Relaxed surfaces of Sc3CuO (Cmcm)

Miller indices refer to the conventional cell with roughly a = 3.3 Å, b = 11.3 Å, c = 8.7 Å. A slab's termination, or an adsorbate's site, needn't be the most stable one. Unless it was free, the lattice is the bulk crystal's, which may come from another functional.

A (130) slab (6 Cu, 6 O and 18 Sc atoms), relaxed in RPBE:
30
Lattice="7.6154 0 0 0 8.7746 0 0 0 21.1503" pbc="T T F"
Cu 2.194 6.581 7.615
Sc 4.971 6.581 7.743
Sc 7.578 4.877 7.888
Sc 7.578 8.285 7.888
O 5.444 0.02 8.094
O 5.444 4.367 8.094
Sc 3.255 0.458 8.403
Sc 3.255 3.929 8.403
Cu 1.07 2.194 8.561
Sc 5.924 2.194 8.569
Cu 0.002 6.581 9.92
Sc 2.768 6.581 10.157
Sc 5.452 4.918 10.379
Sc 5.452 8.244 10.379
O 3.219 0 10.575
O 3.219 4.387 10.575
Sc 0.986 0.531 10.772
Sc 0.986 3.857 10.772
Sc 3.67 2.194 10.993
Cu 6.435 2.194 11.231
Sc 0.513 6.581 12.581
Cu 5.368 6.581 12.589
Sc 3.183 4.845 12.747
Sc 3.183 8.317 12.747
O 0.994 4.408 13.056
O 0.994 8.754 13.056
Sc 6.475 0.49 13.263
Sc 6.475 3.897 13.263
Sc 1.467 2.194 13.407
Cu 4.243 2.194 13.535

A (130) slab with N added as an adsorbate (6 Cu, 1 N, 6 O and 18 Sc atoms), relaxed in RPBE with the first 16 atoms held:
31
Lattice="7.6154 0 0 0 8.7746 0 0 0 21.1503" pbc="T T F"
Cu 2.194 6.581 6.365
Sc 4.971 6.581 6.493
Sc 7.578 4.877 6.638
Sc 7.578 8.285 6.638
O 5.444 0.02 6.844
O 5.444 4.367 6.844
Sc 3.255 0.458 7.153
Sc 3.255 3.929 7.153
Cu 1.07 2.194 7.311
Sc 5.924 2.194 7.319
Cu 0.002 6.581 8.67
Sc 2.768 6.581 8.907
Sc 5.452 4.918 9.129
Sc 5.452 8.244 9.129
O 3.219 0 9.325
O 3.219 4.387 9.325
Sc 0.968 0.536 9.533
Sc 0.968 3.851 9.533
Sc 3.692 2.194 9.683
Cu 6.425 2.194 9.956
Sc 0.488 6.581 11.303
Cu 5.343 6.581 11.345
Sc 3.171 4.837 11.489
Sc 3.171 8.325 11.489
O 1.019 4.444 11.752
O 1.019 8.718 11.752
Sc 6.522 0.563 12.208
Cu 4.147 2.194 12.212
Sc 6.521 3.824 12.208
Sc 1.372 2.194 12.281
N 7.173 2.194 13.143

A (130) slab with N added as an adsorbate (6 Cu, 1 N, 6 O and 18 Sc atoms), relaxed in RPBE with the first 16 atoms held:
31
Lattice="7.6154 0 0 0 8.7746 0 0 0 21.1503" pbc="T T F"
Cu 2.194 6.581 6.365
Sc 4.971 6.581 6.493
Sc 7.578 4.877 6.638
Sc 7.578 8.285 6.638
O 5.444 0.02 6.844
O 5.444 4.367 6.844
Sc 3.255 0.458 7.153
Sc 3.255 3.929 7.153
Cu 1.07 2.194 7.311
Sc 5.924 2.194 7.319
Cu 0.002 6.581 8.67
Sc 2.768 6.581 8.907
Sc 5.452 4.918 9.129
Sc 5.452 8.244 9.129
O 3.219 0 9.325
O 3.219 4.387 9.325
Sc 0.945 0.575 9.512
Sc 0.945 3.812 9.512
Sc 3.673 2.194 9.717
Cu 6.39 2.194 9.982
N 2.437 6.581 11.107
Sc 0.493 6.581 11.378
Cu 5.439 6.581 11.353
Sc 3.204 4.793 11.499
Sc 3.204 8.369 11.499
O 0.937 0.095 11.841
O 0.937 4.292 11.841
Sc 6.446 0.488 12.005
Sc 6.446 3.899 12.005
Sc 1.417 2.194 12.168
Cu 4.217 2.194 12.286
